Relaxed crystal structures

Ba2Hf2Si3O12 (P213), relaxed in r2SCAN:
{"group": "P2_13", "cell": {"a": 10.293}, "sites": [["Ba", "4a", 0.0701, 0.0701, 0.0701], ["Ba", "4a", 0.3001, 0.3001, 0.3001], ["Hf", "4a", 0.5855, 0.5855, 0.5855], ["Hf", "4a", 0.855, 0.855, 0.855], ["Si", "12b", 0.6279, 0.4602, 0.2736], ["O", "12b", 0.6544, 0.4996, 0.4222], ["O", "12b", 0.765, 0.4831, 0.2008], ["O", "12b", 0.5714, 0.3124, 0.2663], ["O", "12b", 0.5279, 0.5558, 0.1959]]}

BaYbHf2O6 (Pmn21), relaxed in r2SCAN:
{"group": "Pmn2_1", "cell": {"a": 8.139, "b": 5.844, "c": 5.761}, "sites": [["Ba", "2a", 0, 0.7576, 0.995], ["Yb", "2a", 0, 0.2985, 0.5164], ["Hf", "4b", 0.7487, 0.7552, 0.4973], ["O", "2a", 0, 0.2411, 0.0994], ["O", "2a", 0, 0.7222, 0.4465], ["O", "4b", 0.7983, 0.039, 0.7046], ["O", "4b", 0.7847, 0.5063, 0.7514]]}

Ba2CaAgHf3TaO12 (P1), relaxed in r2SCAN:
{"group": "P1", "cell": {"a": 8.161, "b": 5.807, "c": 5.74, "alpha": 89.78, "beta": 90.01, "gamma": 90.27}, "sites": [["Ba", "1a", 0, 0.757, 0.995], ["Ba", "1a", 0.5004, 0.2495, 0.4924], ["Ca", "1a", -0.012, 0.2979, 0.4985], ["Ag", "1a", 0.5111, 0.7513, -0.0106], ["Hf", "1a", 0.7485, 0.754, 0.4958], ["Hf", "1a", 0.2521, 0.7549, 0.495], ["Hf", "1a", 0.7489, 0.2489, 0.9944], ["Ta", "1a", 0.2492, 0.2516, 0.9955], ["O", "1a", 0.0079, 0.2348, 0.0609], ["O", "1a", 0.4995, 0.7418, 0.5635], ["O", "1a", 0.0033, 0.7381, 0.4613], ["O", "1a", 0.492, 0.2693, 0.9654], ["O", "1a", 0.7898, 0.0383, 0.7033], ["O", "1a", 0.2234, 0.0225, 0.7345], ["O", "1a", 0.7173, 0.9604, 0.2061], ["O", "1a", 0.2766, 0.9911, 0.2251], ["O", "1a", 0.7854, 0.5063, 0.7555], ["O", "1a", 0.215, 0.4847, 0.7463], ["O", "1a", 0.7527, 0.4631, 0.2766], ["O", "1a", 0.2594, 0.4833, 0.2484]]}

NaBa2CaHf3TaO12 (P1), relaxed in r2SCAN:
{"group": "P1", "cell": {"a": 8.161, "b": 5.801, "c": 5.753, "alpha": 89.95, "beta": 90, "gamma": 90.28}, "sites": [["Ba", "1a", 0, 0.757, 0.995], ["Ba", "1a", 0.5009, 0.2525, 0.4943], ["Ca", "1a", -0.0165, 0.301, 0.4995], ["Na", "1a", 0.5001, 0.7499, -0.0026], ["Hf", "1a", 0.7486, 0.7573, 0.4948], ["Hf", "1a", 0.2533, 0.7563, 0.4951], ["Hf", "1a", 0.7498, 0.2491, 0.9957], ["Ta", "1a", 0.2509, 0.2529, 0.9963], ["O", "1a", 0.01, 0.2458, 0.0615], ["O", "1a", 0.5006, 0.7492, 0.5582], ["O", "1a", 0.0044, 0.728, 0.4612], ["O", "1a", 0.494, 0.2577, 0.9631], ["O", "1a", 0.7936, 0.0401, 0.7043], ["O", "1a", 0.2254, 0.0152, 0.7433], ["O", "1a", 0.7237, 0.9635, 0.207], ["O", "1a", 0.2736, 1.001, 0.2328], ["O", "1a", 0.78, 0.5109, 0.7583], ["O", "1a", 0.2208, 0.4808, 0.7398], ["O", "1a", 0.7476, 0.4673, 0.2747], ["O", "1a", 0.2716, 0.4984, 0.2339]]}

KBa2CaHf3TaO12 (P1), relaxed in r2SCAN:
{"group": "P1", "cell": {"a": 8.209, "b": 5.814, "c": 5.806, "alpha": 90.24, "beta": 89.71, "gamma": 90.22}, "sites": [["Ba", "1a", 0, 0.757, 0.995], ["Ba", "1a", 0.4987, 0.2579, 0.4962], ["Ca", "1a", -0.0271, 0.2813, 0.4656], ["K", "1a", 0.5002, 0.7515, 0.001], ["Hf", "1a", 0.7514, 0.7592, 0.4974], ["Hf", "1a", 0.2506, 0.7575, 0.4972], ["Hf", "1a", 0.7487, 0.2559, 0.9928], ["Ta", "1a", 0.2492, 0.2574, 0.9976], ["O", "1a", 0.0099, 0.277, 0.0289], ["O", "1a", 0.5016, 0.773, 0.509], ["O", "1a", 0.0051, 0.7017, 0.4878], ["O", "1a", 0.4948, 0.2324, 0.9902], ["O", "1a", 0.7906, 0.0346, 0.7198], ["O", "1a", 0.2309, 0.0124, 0.7558], ["O", "1a", 0.77, -0.0012, 0.2379], ["O", "1a", 0.2396, 0.0164, 0.252], ["O", "1a", 0.7544, 0.5173, 0.7602], ["O", "1a", 0.2535, 0.4931, 0.7552], ["O", "1a", 0.749, 0.483, 0.2677], ["O", "1a", 0.2664, 0.4968, 0.2443]]}

Ba2LaAgHf4O12 (Pm), relaxed in r2SCAN:
{"group": "Pm", "cell": {"a": 5.85, "b": 8.212, "c": 5.825, "beta": 90.14}, "sites": [["Ag", "1a", 0.7429, 0, 0.9988], ["Ba", "1b", 0.2423, 0.5, 0.4971], ["La", "1a", 0.2814, 0, 0.4996], ["Ba", "1b", 0.7339, 0.5, 0.0061], ["Hf", "2c", 0.752, 0.2442, 0.4962], ["Hf", "2c", 0.2436, 0.2437, 1.0012], ["O", "1a", 0.2362, 0, 0.0846], ["O", "1b", 0.7475, 0.5, 0.5465], ["O", "1a", 0.7207, 0, 0.4292], ["O", "1b", 0.2485, 0.5, 0.957], ["O", "2c", 0.0302, 0.209, 0.715], ["O", "2c", 0.9829, 0.2772, 0.2342], ["O", "2c", 0.5046, 0.2109, 0.7551], ["O", "2c", 0.475, 0.2701, 0.2693]]}

Ba4Ca2LaAgHf8O24 (Pm), relaxed in r2SCAN:
{"group": "Pm", "cell": {"a": 8.224, "b": 8.199, "c": 8.224, "beta": 90.32}, "sites": [["Ag", "1a", 0.8741, 0, 0.1272], ["La", "1a", 0.385, 0, 0.1113], ["Ca", "1a", 0.3856, 0, 0.6094], ["Ca", "1a", 0.9001, 0, 0.6037], ["Ba", "1b", 0.3703, 0.5, 0.1265], ["Ba", "1b", 0.8639, 0.5, 0.6293], ["Ba", "1b", 0.3682, 0.5, 0.637], ["Ba", "1b", 0.8728, 0.5, 0.135], ["Hf", "2c", 0.6261, 0.2417, 0.8719], ["Hf", "2c", 0.123, 0.2431, 0.3733], ["Hf", "2c", 0.1213, 0.2424, 0.875], ["Hf", "2c", 0.6273, 0.2416, 0.3793], ["O", "1a", 0.1646, 0, 0.9202], ["O", "1a", 0.6514, 0, 0.4383], ["O", "1b", 0.6479, 0.5, 0.8985], ["O", "1b", 0.1466, 0.5, 0.3991], ["O", "1a", 0.5628, 0, 0.8492], ["O", "1a", 0.0796, 0, 0.3446], ["O", "1b", 0.6053, 0.5, 0.356], ["O", "1b", 0.1011, 0.5, 0.8495], ["O", "2c", 0.3743, 0.1986, 0.3512], ["O", "2c", 0.8729, 0.2103, 0.8357], ["O", "2c", 0.5925, 0.2723, 0.6265], ["O", "2c", 0.1111, 0.2768, 0.1247], ["O", "2c", 0.6329, 0.2075, 0.1265], ["O", "2c", 0.1512, 0.2009, 0.6241], ["O", "2c", 0.3726, 0.27, 0.8999], ["O", "2c", 0.8742, 0.2693, 0.4028]]}

Ba4Ca2LaAgHf8O24 (Pm), relaxed in r2SCAN:
{"group": "Pm", "cell": {"a": 5.835, "b": 16.399, "c": 5.795, "beta": 90.06}, "sites": [["Ag", "1a", 0.7428, 0, 0.999], ["La", "1a", 0.2788, 0, 0.4995], ["Ca", "1b", 0.2931, 0.5, 0.501], ["Ca", "1b", 0.7912, 0.5, 1.0001], ["Ba", "2c", 0.2374, 0.2511, 0.4955], ["Ba", "2c", 0.7331, 0.2499, 0.0061], ["Hf", "2c", 0.7499, 0.1225, 0.4968], ["Hf", "2c", 0.2426, 0.1223, 0.0012], ["Hf", "2c", 0.752, 0.38, 0.4977], ["Hf", "2c", 0.2509, 0.3801, 0.0022], ["O", "1a", 0.2352, 0, 0.0835], ["O", "1a", 0.7212, 0, 0.4287], ["O", "1b", 0.2156, 0.5, 0.0909], ["O", "1b", 0.7171, 0.5, 0.4098], ["O", "2c", 0.7479, 0.2512, 0.5454], ["O", "2c", 0.2488, 0.2511, 0.9564], ["O", "2c", 0.0291, 0.1049, 0.7153], ["O", "2c", 0.9818, 0.1389, 0.2345], ["O", "2c", 0.5046, 0.1055, 0.7568], ["O", "2c", 0.4719, 0.1353, 0.272], ["O", "2c", 0.0305, 0.4006, 0.7173], ["O", "2c", 0.5295, 0.4004, 0.7811], ["O", "2c", 0.9647, 0.3651, 0.2169], ["O", "2c", 0.4668, 0.3656, 0.2804]]}

Ba4Ca2NdAgHf8O24 (Pm), relaxed in r2SCAN:
{"group": "Pm", "cell": {"a": 5.834, "b": 16.382, "c": 5.781, "beta": 90.04}, "sites": [["Ag", "1a", 0.749, 0, 0.9971], ["Nd", "1a", 0.2953, 0, 0.5025], ["Ca", "1b", 0.2936, 0.5, 0.5016], ["Ca", "1b", 0.7913, 0.5, -0.0005], ["Ba", "2c", 0.2373, 0.2506, 0.4949], ["Ba", "2c", 0.7306, 0.2501, 0.0064], ["Hf", "2c", 0.7536, 0.1218, 0.4961], ["Hf", "2c", 0.2427, 0.1211, 0.0018], ["Hf", "2c", 0.7518, 0.3799, 0.4978], ["Hf", "2c", 0.2502, 0.3798, 0.0022], ["O", "1a", 0.2293, 0, 0.0935], ["O", "1a", 0.7149, 0, 0.4256], ["O", "1b", 0.2154, 0.5, 0.0913], ["O", "1b", 0.7171, 0.5, 0.4096], ["O", "2c", 0.7483, 0.2505, 0.5464], ["O", "2c", 0.2495, 0.2505, 0.9558], ["O", "2c", 0.0382, 0.1022, 0.7066], ["O", "2c", 0.9759, 0.1401, 0.2272], ["O", "2c", 0.5092, 0.1033, 0.7599], ["O", "2c", 0.4681, 0.1342, 0.2762], ["O", "2c", 0.0296, 0.4007, 0.7179], ["O", "2c", 0.5286, 0.4005, 0.7806], ["O", "2c", 0.9647, 0.3648, 0.2173], ["O", "2c", 0.4669, 0.3653, 0.2802]]}

Ba3Hf4Ta4O21 (P3c1), relaxed in r2SCAN:
{"group": "P3c1", "cell": {"a": 9.298, "c": 12.141}, "sites": [["Ba", "6d", 0.5894, -0.0081, 0.25], ["Hf", "6d", 0.2444, -0.0028, 0.0933], ["Ta", "6d", 0.2503, 0.0018, 0.405], ["Hf", "2b", "1/3", "2/3", 0.0105], ["Ta", "2c", "2/3", "1/3", 0.0092], ["O", "6d", 0.2052, 0.0073, 0.254], ["O", "6d", 0.7874, 0.001, 0.0715], ["O", "6d", 0.8033, -0.0026, 0.424], ["O", "6d", 0.4923, 0.1677, 0.099], ["O", "6d", 0.1683, 0.4859, 0.111], ["O", "6d", 0.4801, 0.1736, 0.4028], ["O", "6d", 0.1657, 0.4757, 0.399]]}

Ba3Hf4Ta4O21 (Cmcm), relaxed in r2SCAN:
{"group": "Cmcm", "cell": {"a": 16.072, "b": 9.276, "c": 12.225}, "sites": [["Ba", "4c", 0, 0.5961, 0.25], ["Ba", "8g", 0.2926, 0.6959, 0.25], ["Ta", "8f", 0, 0.2515, 0.0945], ["Hf", "16h", 0.1213, 0.8738, 0.0929], ["Ta", "8e", 0.3286, 0, 0], ["O", "4c", 0, 0.2179, 0.25], ["O", "8g", 0.0991, 0.8843, 0.25], ["O", "8f", 0, 0.7807, 0.0687], ["O", "16h", 0.097, 0.1022, 0.0787], ["O", "16h", 0.0837, 0.3982, 0.0965], ["O", "16h", 0.1599, 0.6656, 0.0991], ["O", "16h", 0.2444, 0.9249, 0.0992]]}

Ba3MgHf6Ta2O21 (P63/mcm), relaxed in r2SCAN:
{"group": "P6_3/mcm", "cell": {"a": 9.46, "c": 12.064}, "sites": [["Ba", "6g", 0.5911, 0, 0.25], ["Mg", "2a", 0, 0, 0.25], ["Hf", "12k", 0.2569, 0, 0.087], ["Ta", "4d", "1/3", "2/3", 0], ["O", "6g", 0.2027, 0, 0.25], ["O", "12k", 0.7994, 0, 0.0797], ["O", "24l", 0.4926, 0.1712, 0.099]]}

Ba4Ca2YAgHf8O24 (Pm), relaxed in r2SCAN:
{"group": "Pm", "cell": {"a": 8.195, "b": 8.177, "c": 8.185, "beta": 90.66}, "sites": [["Ag", "1a", 0.8767, 0, 0.1245], ["Y", "1a", 0.4061, 0, 0.1015], ["Ca", "1a", 0.3884, 0, 0.6057], ["Ca", "1a", 0.9001, 0, 0.6004], ["Ba", "1b", 0.365, 0.5, 0.1283], ["Ba", "1b", 0.8671, 0.5, 0.6295], ["Ba", "1b", 0.365, 0.5, 0.6417], ["Ba", "1b", 0.8697, 0.5, 0.1372], ["Hf", "2c", 0.6265, 0.2414, 0.8708], ["Hf", "2c", 0.1232, 0.2405, 0.3716], ["Hf", "2c", 0.1234, 0.2393, 0.8793], ["Hf", "2c", 0.6249, 0.2401, 0.3775], ["O", "1a", 0.1755, 0, 0.9392], ["O", "1a", 0.6526, 0, 0.4398], ["O", "1b", 0.6478, 0.5, 0.8956], ["O", "1b", 0.1487, 0.5, 0.4014], ["O", "1a", 0.5574, 0, 0.8534], ["O", "1a", 0.0659, 0, 0.3541], ["O", "1b", 0.5995, 0.5, 0.3565], ["O", "1b", 0.104, 0.5, 0.8511], ["O", "2c", 0.3719, 0.1872, 0.3343], ["O", "2c", 0.8734, 0.2069, 0.8321], ["O", "2c", 0.583, 0.2668, 0.6252], ["O", "2c", 0.0999, 0.2824, 0.1257], ["O", "2c", 0.633, 0.1987, 0.125], ["O", "2c", 0.1566, 0.2006, 0.6256], ["O", "2c", 0.3737, 0.2685, 0.9083], ["O", "2c", 0.8716, 0.2719, 0.4038]]}

Ba4Ca2NdAgHf8O24 (Pm), relaxed in r2SCAN:
{"group": "Pm", "cell": {"a": 8.215, "b": 8.192, "c": 8.209, "beta": 90.44}, "sites": [["Ag", "1a", 0.8757, 0, 0.1256], ["Nd", "1a", 0.3944, 0, 0.1067], ["Ca", "1a", 0.3867, 0, 0.6072], ["Ca", "1a", 0.9006, 0, 0.6015], ["Ba", "1b", 0.368, 0.5, 0.1273], ["Ba", "1b", 0.8651, 0.5, 0.6294], ["Ba", "1b", 0.3664, 0.5, 0.6389], ["Ba", "1b", 0.8716, 0.5, 0.1359], ["Hf", "2c", 0.6263, 0.2418, 0.8713], ["Hf", "2c", 0.1231, 0.2421, 0.3726], ["Hf", "2c", 0.1217, 0.2412, 0.8766], ["Hf", "2c", 0.6264, 0.2411, 0.3787], ["O", "1a", 0.1664, 0, 0.9265], ["O", "1a", 0.6516, 0, 0.4392], ["O", "1b", 0.6472, 0.5, 0.8976], ["O", "1b", 0.1472, 0.5, 0.4001], ["O", "1a", 0.5612, 0, 0.8503], ["O", "1a", 0.0738, 0, 0.3492], ["O", "1b", 0.6031, 0.5, 0.3558], ["O", "1b", 0.1025, 0.5, 0.8501], ["O", "2c", 0.3733, 0.1944, 0.345], ["O", "2c", 0.8728, 0.2097, 0.8339], ["O", "2c", 0.5883, 0.2706, 0.626], ["O", "2c", 0.1062, 0.2792, 0.1253], ["O", "2c", 0.6331, 0.2037, 0.1259], ["O", "2c", 0.1537, 0.2013, 0.6248], ["O", "2c", 0.3728, 0.2683, 0.9045], ["O", "2c", 0.8731, 0.2702, 0.4036]]}

Ba4Ca2NdAgHf8O24 (Pmm2), relaxed in r2SCAN:
{"group": "Pmm2", "cell": {"a": 8.203, "b": 8.196, "c": 8.205}, "sites": [["Nd", "1a", 0, 0, -0.0098], ["Ag", "1a", 0, 0, 0.5038], ["Ca", "1d", 0.5, 0.5, 0.5042], ["Ca", "1d", 0.5, 0.5, 0.038], ["Ba", "1b", 0, 0.5, 0.0109], ["Ba", "1b", 0, 0.5, 0.5144], ["Ba", "1c", 0.5, 0, 0.9869], ["Ba", "1c", 0.5, 0, 0.4842], ["Hf", "4i", 0.2479, 0.2494, 0.2513], ["Hf", "4i", 0.2523, 0.2515, 0.7501], ["O", "4i", 0.2192, 0.22, 0.4995], ["O", "4i", 0.2909, 0.2898, -0.0001], ["O", "2h", 0.5, 0.2905, 0.2859], ["O", "2g", 0, 0.2181, 0.1921], ["O", "2f", 0.2167, 0.5, 0.2745], ["O", "2e", 0.276, 0, 0.2153], ["O", "2h", 0.5, 0.2204, 0.7169], ["O", "2g", 0, 0.2659, 0.789], ["O", "2f", 0.2774, 0.5, 0.7065], ["O", "2e", 0.2236, 0, 0.8042]]}

Ba4Ca2NdAgHf8O24 (P1), relaxed in r2SCAN:
{"group": "P1", "cell": {"a": 5.836, "b": 16.355, "c": 5.775, "alpha": 89.89, "beta": 89.99, "gamma": 89.71}, "sites": [["Ag", "1a", 0.7514, -0.0001, 0.995], ["Nd", "1a", 0.3027, -0.0016, 0.5062], ["Ca", "1a", 0.2055, 0.2415, 0.4955], ["Ca", "1a", 0.7, 0.2463, 0.0066], ["Ba", "1a", 0.7543, 0.4935, 0.9995], ["Ba", "1a", 0.2544, 0.4929, 0.5029], ["Ba", "1a", 0.25, 0.7477, 0.4976], ["Ba", "1a", 0.7431, 0.7477, 0.0018], ["Hf", "1a", 0.7517, 0.1218, 0.494], ["Hf", "1a", 0.2373, 0.1216, -0.0027], ["Hf", "1a", 0.7441, 0.3615, 0.5071], ["Hf", "1a", 0.2433, 0.3618, -0.004], ["Hf", "1a", 0.7508, 0.62, 0.5005], ["Hf", "1a", 0.2501, 0.6204, 0.0001], ["Hf", "1a", 0.7606, 0.8777, 0.4928], ["Hf", "1a", 0.2486, 0.8788, 0.0041], ["O", "1a", 0.2236, 0.0006, 0.0976], ["O", "1a", 0.7215, -0.0003, 0.4154], ["O", "1a", 0.7776, 0.2405, 0.601], ["O", "1a", 0.2883, 0.241, 0.9048], ["O", "1a", 0.2478, 0.4905, 0.0333], ["O", "1a", 0.7484, 0.4905, 0.469], ["O", "1a", 0.75, 0.7488, 0.534], ["O", "1a", 0.254, 0.749, 0.9664], ["O", "1a", 0.0587, 0.1011, 0.6821], ["O", "1a", 0.5242, 0.0943, 0.7695], ["O", "1a", 0.9574, 0.1534, 0.2041], ["O", "1a", 0.452, 0.1425, 0.2902], ["O", "1a", 0.0354, 0.3747, 0.7138], ["O", "1a", 0.5358, 0.3764, 0.7893], ["O", "1a", 0.9642, 0.3437, 0.2173], ["O", "1a", 0.4655, 0.3418, 0.2849], ["O", "1a", -0.0047, 0.6122, 0.7556], ["O", "1a", 0.4952, 0.6116, 0.7449], ["O", "1a", 1.0056, 0.6277, 0.2556], ["O", "1a", 0.5066, 0.6273, 0.244], ["O", "1a", 0.0448, 0.8952, 0.7045], ["O", "1a", 0.5159, 0.8937, 0.7602], ["O", "1a", 0.9794, 0.8581, 0.2237], ["O", "1a", 0.4716, 0.8659, 0.2771]]}
